Relaxed structures from a DFT study of a vacancy of O next to interstitial H in HfO2 (P21/c); at a 3-fold site of O

They can include metastable forms, forms that only their symmetry keeps from distorting, and reference structures, such as a clean host or a free molecule. Many lattices were held, and may come from another functional. Learned potentials proposed many of the starting structures, and made any amorphous part.

A supercell with the defect (1 H, 32 Hf and 63 O atoms, charge +1), relaxed in r2SCAN:
96
Lattice="1.7293 0 -10.4475 9.3624 0 5.2101 -5.1136 -10.3633 0.0068" pbc="T T T"
O -1.281 -8.714 -9.72
Hf 0.402 -2.38 -9.36
Hf -2.498 -10.157 -8.911
O -0.778 -6.081 -8.661
O 4.33 -0.886 -8.621
O 1.058 -9.03 -7.95
O 1.044 -3.856 -7.952
O 1.547 -6.52 -7.735
O 1.534 -1.34 -7.728
O -1.745 -9.479 -7.032
O 3.36 -4.304 -7.043
Hf -0.018 -5.414 -6.753
Hf 5.069 -5.383 -6.765
Hf 5.085 -0.217 -6.752
Hf 2.189 -7.984 -6.316
Hf 2.181 -2.812 -6.319
Hf 7.295 -2.811 -6.314
O -1.203 -6.918 -6.026
O 3.918 -6.902 -6.035
O 3.891 -1.703 -6.011
O 0.621 -9.106 -5.334
O 5.724 -9.106 -5.335
O 0.617 -3.928 -5.337
O 5.719 -3.934 -5.331
O 6.246 -6.458 -5.134
O 1.112 -6.437 -5.12
O 1.111 -1.254 -5.121
O 6.216 -1.261 -5.116
O -2.197 -8.643 -4.367
O 2.925 -8.631 -4.414
O 8.039 -3.458 -4.419
O 2.923 -3.448 -4.417
Hf -0.461 -7.554 -4.135
Hf 4.64 -7.559 -4.134
Hf -0.459 -2.382 -4.136
Hf 4.642 -2.375 -4.141
Hf -3.372 -10.184 -3.74
Hf 1.755 -10.14 -3.712
Hf 1.753 -4.963 -3.701
Hf 6.872 -4.966 -3.701
O -1.627 -6.031 -3.431
O 3.479 -6.04 -3.425
O 8.589 -0.861 -3.445
O 3.469 -0.842 -3.371
O 0.168 -9.036 -2.716
O 5.298 -9.03 -2.726
O 0.184 -3.842 -2.716
O 5.305 -3.844 -2.725
O 0.683 -6.519 -2.506
O 5.789 -6.521 -2.512
O 0.704 -1.318 -2.498
O 5.795 -1.342 -2.501
H -2.56 -9.5 -1.823
O 2.486 -9.503 -1.809
O 2.509 -4.297 -1.81
O 7.616 -4.338 -1.814
Hf 9.324 -0.218 -1.551
Hf -0.893 -5.401 -1.533
Hf 4.223 -5.392 -1.532
Hf 4.306 -0.254 -1.517
Hf 1.329 -7.984 -1.089
Hf 6.433 -7.985 -1.09
Hf 1.328 -2.805 -1.084
Hf 6.454 -2.831 -1.091
O -2.052 -6.977 -0.865
O 3.053 -6.906 -0.809
O 8.169 -1.738 -0.826
O 3.022 -1.644 -0.792
O -0.238 -9.125 -0.116
O 4.86 -9.116 -0.114
O -0.242 -3.928 -0.114
O 4.867 -3.921 -0.115
O 0.23 -6.445 0.103
O 5.361 -6.437 0.106
O 0.24 -1.257 0.112
O 5.378 -1.264 0.099
O 2.077 -8.635 0.812
O 2.076 -3.457 0.795
O 7.179 -3.449 0.81
Hf -1.316 -7.576 1.075
Hf 3.798 -7.549 1.08
Hf 3.79 -2.366 1.087
Hf 0.906 -10.147 1.533
Hf 0.886 -4.964 1.511
Hf 6.002 -4.962 1.52
O 2.612 -6.045 1.79
O 7.758 -0.848 1.79
O 4.563 -9.024 2.537
O 4.432 -3.834 2.5
O 4.913 -6.499 2.712
O 4.934 -1.328 2.715
O 1.653 -9.489 3.418
O 6.734 -4.338 3.428
Hf 8.472 -0.228 3.699
Hf 5.523 -7.927 4.159
O 7.298 -1.735 4.394

A supercell with the defect (1 H, 32 Hf and 63 O atoms, charge +1), relaxed in HSE06:
96
Lattice="1.7293 0 -10.4475 9.3624 0 5.2101 -5.1136 -10.3633 0.0068" pbc="T T T"
Hf 0.398 -2.379 -9.36
Hf -2.492 -10.155 -8.912
O -0.787 -6.096 -8.643
O 4.32 -0.902 -8.603
O 1.07 -9.03 -7.958
O 1.055 -3.857 -7.961
O 1.537 -6.517 -7.727
O 1.524 -1.338 -7.72
O 3.371 -4.285 -7.062
O -1.733 -9.462 -7.05
Hf -0.021 -5.415 -6.753
Hf 5.063 -5.381 -6.767
Hf 5.081 -0.217 -6.751
Hf 2.194 -7.984 -6.317
Hf 2.186 -2.811 -6.32
Hf 7.3 -2.812 -6.315
O -1.214 -6.901 -6.009
O 3.907 -6.883 -6.015
O 3.881 -1.685 -5.992
O 0.633 -9.104 -5.342
O 5.733 -9.103 -5.342
O 0.63 -3.926 -5.346
O 5.731 -3.933 -5.339
O 6.237 -6.462 -5.126
O 1.101 -6.439 -5.113
O 1.101 -1.256 -5.111
O 6.205 -1.263 -5.108
O -2.186 -8.66 -4.383
O 2.937 -8.649 -4.433
O 2.936 -3.466 -4.437
O 8.051 -3.475 -4.439
Hf -0.465 -7.554 -4.135
Hf 4.635 -7.558 -4.133
Hf -0.464 -2.381 -4.136
Hf 4.638 -2.374 -4.141
Hf -3.369 -10.185 -3.741
Hf 1.76 -10.139 -3.712
Hf 1.758 -4.962 -3.702
Hf 6.877 -4.964 -3.701
O 3.467 -6.058 -3.406
O -1.638 -6.049 -3.413
O 3.459 -0.856 -3.354
O 8.577 -0.878 -3.426
O 0.178 -9.04 -2.723
O 5.309 -9.032 -2.733
O 0.196 -3.843 -2.726
O 5.316 -3.846 -2.733
O 0.672 -6.518 -2.499
O 5.779 -6.519 -2.504
O 0.693 -1.315 -2.49
O 5.785 -1.341 -2.492
H -2.551 -9.486 -1.833
O 2.498 -9.484 -1.828
O 2.52 -4.28 -1.829
O 7.629 -4.32 -1.833
Hf 9.32 -0.218 -1.551
Hf -0.897 -5.401 -1.534
Hf 4.219 -5.393 -1.532
Hf 4.305 -0.258 -1.514
Hf 1.333 -7.985 -1.089
Hf 6.438 -7.986 -1.089
Hf 1.333 -2.805 -1.085
Hf 6.459 -2.832 -1.091
O -2.066 -6.956 -0.845
O 3.041 -6.888 -0.79
O 8.158 -1.72 -0.807
O 3.014 -1.632 -0.775
O -0.227 -9.123 -0.125
O 4.871 -9.115 -0.121
O -0.23 -3.926 -0.123
O 4.88 -3.921 -0.123
O 0.218 -6.447 0.11
O 5.35 -6.44 0.113
O 0.229 -1.257 0.119
O 5.367 -1.266 0.106
O -3.002 -8.728 0.71
O 2.089 -8.653 0.793
O 2.087 -3.472 0.776
O 7.192 -3.468 0.789
Hf -1.322 -7.575 1.074
Hf 3.793 -7.547 1.079
Hf 3.785 -2.365 1.088
Hf 0.911 -10.145 1.533
Hf 0.889 -4.962 1.509
Hf 6.006 -4.961 1.52
O 2.6 -6.061 1.807
O 7.746 -0.867 1.809
O 4.578 -9.022 2.532
O 4.443 -3.835 2.492
O 4.9 -6.494 2.72
O 4.923 -1.325 2.723
O 1.666 -9.47 3.399
O 6.747 -4.317 3.408
Hf 8.469 -0.229 3.7
Hf 5.519 -7.92 4.163
O 7.286 -1.716 4.414

A supercell with the defect (1 H, 32 Hf and 63 O atoms, charge +1), relaxed in PBEsol:
96
Lattice="1.7293 0 -10.4475 9.3624 0 5.2101 -5.1136 -10.3633 0.0068" pbc="T T T"
O -1.279 -8.713 -9.722
Hf 0.405 -2.375 -9.359
Hf -2.5 -10.152 -8.912
O -0.78 -6.082 -8.658
O 4.328 -0.885 -8.62
O 1.045 -3.855 -7.95
O 1.059 -9.028 -7.948
O 1.547 -6.521 -7.737
O 1.534 -1.341 -7.73
O -1.743 -9.479 -7.033
O 3.362 -4.304 -7.045
Hf -0.016 -5.419 -6.753
Hf 5.071 -5.388 -6.765
Hf 5.087 -0.222 -6.751
Hf 2.187 -7.989 -6.317
Hf 2.18 -2.817 -6.32
Hf 7.293 -2.816 -6.314
O -1.206 -6.918 -6.024
O 3.916 -6.902 -6.033
O 3.89 -1.704 -6.01
O 0.621 -9.107 -5.332
O 5.725 -9.107 -5.334
O 0.618 -3.929 -5.336
O 5.72 -3.935 -5.329
O 6.244 -6.457 -5.136
O 1.112 -6.437 -5.122
O 1.111 -1.254 -5.123
O 6.215 -1.26 -5.118
O -2.195 -8.643 -4.369
O 2.927 -8.631 -4.415
O 8.042 -3.459 -4.421
O 2.926 -3.448 -4.419
Hf 4.642 -7.554 -4.134
Hf -0.459 -7.55 -4.134
Hf -0.457 -2.377 -4.135
Hf 4.644 -2.369 -4.14
Hf -3.375 -10.18 -3.74
Hf 1.754 -10.135 -3.712
Hf 1.75 -4.958 -3.702
Hf 6.87 -4.96 -3.701
O -1.63 -6.031 -3.429
O 3.477 -6.04 -3.424
O 8.587 -0.862 -3.443
O 3.468 -0.841 -3.37
O 0.169 -9.036 -2.714
O 5.299 -9.029 -2.725
O 0.185 -3.841 -2.715
O 5.306 -3.844 -2.724
O 0.682 -6.52 -2.508
O 5.789 -6.522 -2.514
O 0.702 -1.319 -2.501
O 5.796 -1.344 -2.503
H -2.56 -9.499 -1.828
O 2.488 -9.503 -1.81
O 2.511 -4.298 -1.811
O 7.619 -4.338 -1.816
Hf 9.326 -0.223 -1.551
Hf -0.892 -5.406 -1.533
Hf 4.225 -5.397 -1.531
Hf 4.311 -0.26 -1.516
Hf 1.326 -7.989 -1.089
Hf 6.431 -7.991 -1.09
Hf 1.326 -2.81 -1.085
Hf 6.452 -2.836 -1.091
O -2.055 -6.975 -0.861
O 3.05 -6.907 -0.807
O 8.167 -1.738 -0.824
O 3.019 -1.644 -0.792
O -0.238 -9.126 -0.114
O 4.86 -9.116 -0.113
O -0.241 -3.929 -0.113
O 4.868 -3.922 -0.113
O 0.229 -6.445 0.101
O 5.36 -6.436 0.104
O 0.24 -1.256 0.11
O 5.379 -1.265 0.098
O 2.078 -8.634 0.81
O 2.079 -3.457 0.793
O 7.182 -3.451 0.808
Hf -1.315 -7.57 1.076
Hf 3.799 -7.545 1.08
Hf 3.792 -2.36 1.087
Hf 0.903 -10.141 1.532
Hf 0.884 -4.959 1.511
Hf 5.999 -4.957 1.52
O 2.61 -6.045 1.791
O 7.754 -0.849 1.792
O 4.562 -9.022 2.538
O 4.433 -3.833 2.502
O 4.912 -6.499 2.71
O 4.933 -1.329 2.714
O 1.655 -9.488 3.417
O 6.736 -4.337 3.426
Hf 8.474 -0.233 3.699
Hf 5.519 -7.93 4.159
O 7.295 -1.734 4.397

A supercell with the defect (1 H, 32 Hf and 63 O atoms, charge +1), relaxed in RPBE:
96
Lattice="1.7293 0 -10.4475 9.3624 0 5.2101 -5.1136 -10.3633 0.0068" pbc="T T T"
O -1.29 -8.696 -9.699
Hf 0.404 -2.381 -9.36
Hf -2.503 -10.158 -8.909
O -0.758 -6.052 -8.697
O 4.348 -0.858 -8.646
O 1.042 -9.026 -7.94
O 1.028 -3.854 -7.942
O 1.562 -6.525 -7.745
O 1.548 -1.346 -7.737
O -1.767 -9.511 -6.998
O 3.339 -4.342 -7.006
Hf -0.016 -5.415 -6.754
Hf 5.077 -5.388 -6.765
Hf 5.089 -0.218 -6.752
Hf 2.184 -7.985 -6.315
Hf 2.178 -2.814 -6.317
Hf 7.291 -2.813 -6.312
O -1.182 -6.952 -6.059
O 3.941 -6.941 -6.071
O 3.912 -1.737 -6.041
O 0.604 -9.11 -5.323
O 5.716 -9.112 -5.328
O 0.601 -3.933 -5.327
O 5.703 -3.94 -5.32
O 6.265 -6.456 -5.146
O 1.127 -6.433 -5.13
O 6.231 -1.258 -5.125
O 1.124 -1.25 -5.132
O 2.902 -8.595 -4.378
O 2.898 -3.412 -4.381
O 8.015 -3.423 -4.384
O -2.221 -8.606 -4.33
Hf -0.459 -7.553 -4.134
Hf 4.646 -7.559 -4.139
Hf -0.456 -2.38 -4.136
Hf 4.645 -2.375 -4.141
Hf -3.376 -10.181 -3.737
Hf 1.751 -10.139 -3.709
Hf 1.749 -4.963 -3.7
Hf 6.867 -4.967 -3.702
O -1.603 -5.99 -3.469
O 3.504 -6.003 -3.463
O 8.611 -0.826 -3.48
O 3.485 -0.812 -3.4
O 0.152 -9.028 -2.706
O 5.284 -9.026 -2.718
O 0.167 -3.837 -2.705
O 5.29 -3.839 -2.716
O 0.699 -6.522 -2.516
O 5.805 -6.527 -2.524
O 0.719 -1.322 -2.505
O 5.803 -1.342 -2.509
H -2.585 -9.53 -1.808
O 2.461 -9.54 -1.772
O 7.592 -4.373 -1.78
O 2.488 -4.328 -1.776
Hf 9.327 -0.219 -1.552
Hf -0.892 -5.401 -1.534
Hf 4.226 -5.393 -1.534
Hf 4.3 -0.248 -1.521
Hf 1.324 -7.984 -1.088
Hf 6.428 -7.985 -1.088
Hf 1.32 -2.807 -1.081
Hf 6.448 -2.829 -1.09
O -2.019 -7.025 -0.911
O 8.191 -1.774 -0.861
O 3.075 -6.942 -0.845
O 3.026 -1.658 -0.817
O -0.253 -9.13 -0.106
O 4.844 -9.119 -0.106
O -0.259 -3.934 -0.104
O 4.849 -3.923 -0.107
O 0.244 -6.441 0.093
O 5.374 -6.43 0.095
O 0.252 -1.253 0.104
O 5.389 -1.26 0.089
O 2.051 -8.597 0.848
O 2.055 -3.426 0.827
O 7.152 -3.409 0.847
Hf -1.31 -7.576 1.074
Hf 3.801 -7.551 1.079
Hf 3.793 -2.364 1.087
Hf 0.901 -10.148 1.533
Hf 0.884 -4.965 1.514
Hf 5.997 -4.961 1.52
O 2.636 -6.011 1.755
O 7.783 -0.809 1.752
O 4.544 -9.027 2.545
O 4.417 -3.831 2.51
O 4.93 -6.509 2.7
O 4.949 -1.334 2.706
O 1.626 -9.527 3.454
O 6.707 -4.381 3.468
Hf 8.474 -0.228 3.697
Hf 5.535 -7.94 4.149
O 7.321 -1.775 4.357
